Relaxed structures from a DFT study of Cl on O's site in a stack of orthorhombic Hf0.5Zr0.5O2 between TiN(111) electrodes with 5.6 more O per nm²

They can include metastable forms and reference structures, such as a clean host or a free molecule. Learned potentials proposed many of the starting structures, and made any amorphous part.

A periodic cell (ClHf36N60O161Ti80Zr36), relaxed in r2SCAN:
374
Lattice="15.1531 0 0 0 10.5307 0 -0.4786 1.3889 25.1728" pbc="T T T"
Ti 10.711 2.449 0.017
Ti 1.719 2.463 0.033
Ti 9.222 5.038 0.035
Ti 6.194 5.138 0.007
Ti 7.763 7.748 0.018
Ti 4.678 7.787 0.035
Ti 10.784 7.766 0.024
Ti 9.205 10.269 0.044
Ti 7.835 2.475 0.087
Ti 4.612 2.571 0.06
Ti 3.244 5.06 0.062
Ti 12.32 5.178 0.056
Ti 1.697 7.755 0.054
Ti 6.223 10.226 0.127
Ti 3.204 10.306 0.054
N 12.285 3.409 1.036
N 1.693 0.73 1.132
N 4.712 0.736 1.125
N 10.742 0.711 1.117
N 13.798 0.798 1.072
N 0.2 3.404 1.088
N 6.227 3.354 1.089
N 1.679 5.987 1.119
N 7.733 5.978 1.131
N 10.773 5.96 1.086
N 0.143 8.664 1.073
N 12.305 8.675 1.087
N 7.728 0.716 1.15
N 9.251 3.331 1.203
N 3.181 3.365 1.2
N 4.718 6.009 1.15
N 13.805 6.037 1.155
N 3.195 8.609 1.186
N 6.227 8.555 1.192
N 9.257 8.574 1.172
Ti 0.143 1.619 2.295
Ti 3.183 1.61 2.317
Ti 6.221 1.622 2.312
Ti 9.261 1.585 2.332
Ti 12.311 1.643 2.276
Ti 1.685 4.25 2.309
Ti 4.731 4.227 2.339
Ti 7.708 4.216 2.33
Ti 10.747 4.223 2.301
Ti 13.821 4.27 2.272
Ti 0.136 6.903 2.317
Ti 3.202 6.887 2.331
Ti 6.226 6.87 2.329
Ti 9.264 6.86 2.312
Ti 12.299 6.906 2.311
Ti 1.693 9.525 2.305
Ti 10.758 9.507 2.297
Ti 13.803 9.551 2.268
Ti 4.702 9.482 2.357
Ti 7.735 9.487 2.36
N 1.668 2.505 3.549
N 10.775 2.493 3.55
N 13.802 2.518 3.526
N 0.161 5.147 3.539
N 12.286 5.142 3.531
N 1.663 7.769 3.546
N 13.799 7.787 3.536
N 0.156 10.412 3.535
N 12.288 10.415 3.523
N 4.712 2.479 3.575
N 7.734 2.468 3.585
N 3.195 5.129 3.566
N 6.221 5.098 3.583
N 9.245 5.106 3.567
N 4.71 7.742 3.593
N 7.744 7.726 3.591
N 10.777 7.757 3.554
N 3.194 10.397 3.566
N 6.219 10.368 3.584
N 9.246 10.371 3.574
Ti 4.718 0.733 4.819
Ti 7.714 0.706 4.837
Ti 10.763 0.744 4.796
Ti 1.661 0.763 4.794
Ti 13.8 0.753 4.782
Ti 6.233 3.332 4.845
Ti 0.145 3.393 4.787
Ti 3.186 3.377 4.809
Ti 9.254 3.376 4.809
Ti 12.297 3.397 4.772
Ti 1.664 6.028 4.8
Ti 4.711 5.994 4.819
Ti 7.721 5.972 4.833
Ti 10.759 6.008 4.802
Ti 13.803 6.013 4.796
Ti 3.179 8.64 4.812
Ti 9.257 8.631 4.808
Ti 0.147 8.662 4.786
Ti 12.301 8.665 4.771
Ti 6.234 8.596 4.855
N 10.766 4.281 5.945
N 10.771 9.549 5.942
N 0.162 1.636 5.989
N 3.187 1.648 5.958
N 6.209 1.571 6.04
N 9.262 1.603 5.99
N 12.287 1.656 5.958
N 4.691 4.232 6.003
N 1.663 4.276 5.96
N 13.784 4.28 5.983
N 6.211 6.834 6.041
N 0.163 6.904 5.991
N 3.189 6.913 5.965
N 9.262 6.867 5.991
N 12.29 6.918 5.967
N 1.665 9.546 5.965
N 4.689 9.5 6.001
N 13.788 9.548 5.973
N 7.74 4.196 6.052
N 7.745 9.463 6.053
Ti 10.789 2.559 7.043
Ti 12.222 5.16 7.041
Ti 10.792 7.831 7.046
Ti 12.234 10.431 7.036
Ti 7.742 2.396 7.117
Ti 1.715 2.534 7.057
Ti 4.673 2.497 7.103
Ti 13.796 2.539 7.064
Ti 0.168 5.143 7.075
Ti 6.205 5.062 7.112
Ti 9.275 5.131 7.1
Ti 3.156 5.18 7.055
Ti 7.749 7.665 7.119
Ti 1.711 7.8 7.061
Ti 4.677 7.768 7.102
Ti 13.799 7.809 7.065
Ti 6.204 10.326 7.116
Ti 0.164 10.407 7.072
Ti 9.281 10.396 7.099
Ti 3.162 10.452 7.056
O 10.766 0.826 8.28
O 12.304 3.45 8.346
O 3.18 3.454 8.298
O 10.758 6.11 8.294
O 3.182 8.722 8.298
O 12.317 8.728 8.32
O 1.649 0.807 8.355
O 1.65 6.071 8.36
O 4.571 0.604 8.537
O 7.573 0.605 8.521
O 13.982 0.793 8.528
O 6.353 3.215 8.515
O 9.372 3.238 8.53
O -0.022 3.422 8.53
O 4.565 5.872 8.53
O 7.569 5.86 8.508
O 13.992 6.056 8.539
O 6.368 8.496 8.531
O 9.376 8.494 8.529
O -0.027 8.69 8.541
Hf 0.471 1.77 9.78
Hf 13.46 4.412 9.783
Hf 0.465 7.03 9.788
Hf 13.46 9.672 9.775
Hf 5.863 1.559 9.891
Hf 8.044 4.188 9.868
Hf 5.848 6.817 9.889
Hf 8.021 9.455 9.851
Hf 10.621 1.952 9.991
Hf 3.288 4.591 10.009
Hf 10.583 7.199 10.018
Hf 3.297 9.855 10.009
O 1.834 3.19 10.65
O 12.083 5.796 10.616
O 12.094 11.088 10.629
O 9.245 5.748 10.725
O 1.833 8.455 10.652
O 4.599 3.142 10.78
O 4.607 8.419 10.785
O 12.009 8.537 10.826
O 9.31 11.071 10.75
O 1.909 0.645 10.88
O 7.237 2.57 10.913
O 12.017 3.265 10.864
O 6.63 5.17 10.87
O 1.898 5.907 10.883
O 7.227 7.814 10.924
O 6.689 10.472 10.929
O 14.512 3.188 11.138
O 14.502 8.445 11.148
O 14.569 11.079 11.139
O 14.558 5.825 11.165
O 9.432 8.646 11.2
O 4.436 0.681 11.258
O 9.487 3.307 11.257
O 4.419 5.955 11.257
Zr 13.044 1.923 12.145
Zr 3.065 2.131 12.087
Zr 10.856 4.707 12.086
Zr 3.065 7.399 12.091
Zr 10.852 10.026 12.056
Zr 0.887 4.566 12.177
Zr 13.035 7.214 12.156
Zr 0.893 9.834 12.168
O 10.665 6.826 12.262
Zr 8.45 1.701 12.402
Zr 5.448 4.354 12.413
Zr 8.465 7.033 12.411
Zr 5.439 9.633 12.435
O 1.643 3.08 13.439
O 6.867 3.138 13.419
O 11.818 3.214 13.404
O 12.395 5.655 13.379
O 7.064 5.785 13.381
O 2.114 5.87 13.438
O 1.638 8.352 13.445
O 6.892 8.414 13.416
O 11.895 8.554 13.416
O 7.018 11.04 13.438
O 12.287 10.999 13.418
O 2.099 11.128 13.445
O 4.304 2.693 13.694
O 4.32 7.964 13.69
O 9.602 10.561 13.666
O 9.653 5.232 13.764
O 14.185 2.463 13.888
O -0.199 5.08 13.941
O 14.189 7.721 13.884
O -0.245 10.375 13.89
O 9.205 2.596 14.075
O 4.703 5.267 14.092
O 9.198 7.89 14.127
O 4.673 10.539 14.104
Hf 10.901 1.626 14.61
Hf 10.93 6.896 14.561
Hf 0.708 1.587 14.705
Hf 5.816 1.664 14.71
Hf 13.241 4.206 14.667
Hf 3.01 4.27 14.651
Hf 8.084 4.272 14.692
Hf 0.71 6.852 14.702
Hf 5.845 6.924 14.696
Hf 2.997 9.533 14.662
Hf 13.238 9.513 14.685
Hf 8.082 9.564 14.712
O 11.839 2.993 15.903
O 12.181 5.634 15.853
O 7.13 5.676 15.929
O 11.831 8.263 15.894
O 12.18 10.892 15.92
O 1.73 2.986 15.954
O 6.766 3.045 15.96
O 2.083 5.622 15.969
O 1.733 8.249 15.966
O 6.778 8.314 15.969
O 2.068 10.884 15.981
O 7.12 10.948 15.972
O 9.831 6.396 16.343
O 9.809 1.115 16.373
O 4.094 3.75 16.4
O 4.097 9.022 16.397
O 14.227 8.989 16.443
O -0.314 1.073 16.454
O 4.767 1.176 16.495
O 14.21 3.719 16.457
O 9.123 3.782 16.456
O -0.303 6.348 16.453
O 4.775 6.45 16.466
O 9.126 9.076 16.479
Zr 8.173 2.001 17.225
Zr 13.181 1.967 17.211
Zr 5.734 4.646 17.222
Zr 10.81 4.635 17.159
Zr 13.182 7.247 17.182
Zr 8.221 7.263 17.217
Zr 5.723 9.909 17.237
Zr 10.803 9.895 17.217
Zr 3.096 2.003 17.276
Zr 0.705 4.61 17.253
Zr 3.107 7.266 17.261
Zr 0.702 9.874 17.292
O 12.172 5.896 18.419
O 6.784 3.323 18.503
O 11.805 3.263 18.459
O 7.121 5.952 18.466
O 11.821 8.521 18.456
O 6.78 8.596 18.545
O 7.124 11.208 18.53
O 12.167 11.167 18.515
O 1.733 3.311 18.559
O 2.059 5.941 18.554
O 1.749 8.576 18.585
O 2.048 11.216 18.574
O 14.223 2.581 18.933
O 9.761 5.247 18.873
O 14.222 7.885 18.928
O 9.171 2.598 18.969
O 4.12 2.65 19.017
O -0.337 5.237 18.976
O 4.699 5.28 18.952
O 4.14 7.936 18.977
O 9.169 7.88 18.974
O -0.332 10.494 19.027
O 4.695 10.534 18.97
O 9.779 10.5 18.968
Hf 13.13 4.318 19.704
Hf 10.858 6.942 19.721
Hf 5.819 7.029 19.685
Hf 0.669 1.716 19.806
Hf 5.793 1.728 19.761
Hf 10.835 1.714 19.753
Hf 8.154 4.344 19.75
Hf 3.065 4.375 19.801
Hf 0.661 6.966 19.768
Hf 3.104 9.625 19.827
Hf 8.137 9.619 19.793
Hf 13.137 9.56 19.756
O 12.144 5.654 20.938
O 11.81 3.031 21.035
O 6.8 3.066 21.038
O 7.062 5.709 20.991
O 11.773 8.304 21.007
O 1.673 3.055 21.145
O 7.088 10.937 21.099
O 12.188 10.983 21.116
O 2.035 5.693 21.15
O 1.632 8.321 21.179
O 6.756 8.308 21.153
O 2.082 10.941 21.157
O 14.18 3.673 21.345
O 9.685 6.314 21.321
O 4.661 6.448 21.316
O 9.196 3.701 21.424
O -0.382 6.392 21.41
O 14.113 9.01 21.431
O 4.717 11.618 21.421
O 9.74 11.593 21.403
O 4.102 3.76 21.499
O 9.165 8.971 21.48
O -0.327 11.6 21.511
O 4.073 8.965 21.554
Zr 3.108 2.018 22.202
Zr 8.204 2.019 22.18
Zr 8.19 7.207 22.248
Zr 10.813 9.864 22.216
Zr 13.247 2.095 22.348
Zr 10.829 4.711 22.304
Zr 5.613 4.981 22.288
Zr 3.065 7.224 22.281
Zr 0.551 9.86 22.263
Zr 0.421 4.749 22.356
Zr 5.671 9.959 22.436
Zr 13.217 7.296 22.533
O 11.644 6.317 23.332
Cl 5.755 2.831 23.605
O 14.014 5.491 23.62
O 11.846 3.187 23.733
O 7.013 5.863 23.66
O 11.901 8.847 23.651
O -0.292 3.017 23.821
O 9.563 5.209 23.837
O 4.222 5.716 23.795
O -0.251 8.384 23.802
O 7.182 10.87 23.844
O 1.428 5.653 23.928
O 5.728 8.426 23.916
O 4.261 10.849 23.906
O 1.229 10.879 23.938
O 13.342 11.172 23.867
O 8.686 2.773 23.999
O 2.737 2.925 23.98
O 8.758 8.139 23.989
O 2.713 8.238 23.998
O 10.23 10.856 23.976
Ti 13.403 3.947 25.102
Ti -0.343 6.597 25.116
Ti 13.313 9.12 25.105
Ti 11.794 11.828 25.165
Ti -0.292 11.855 25.152
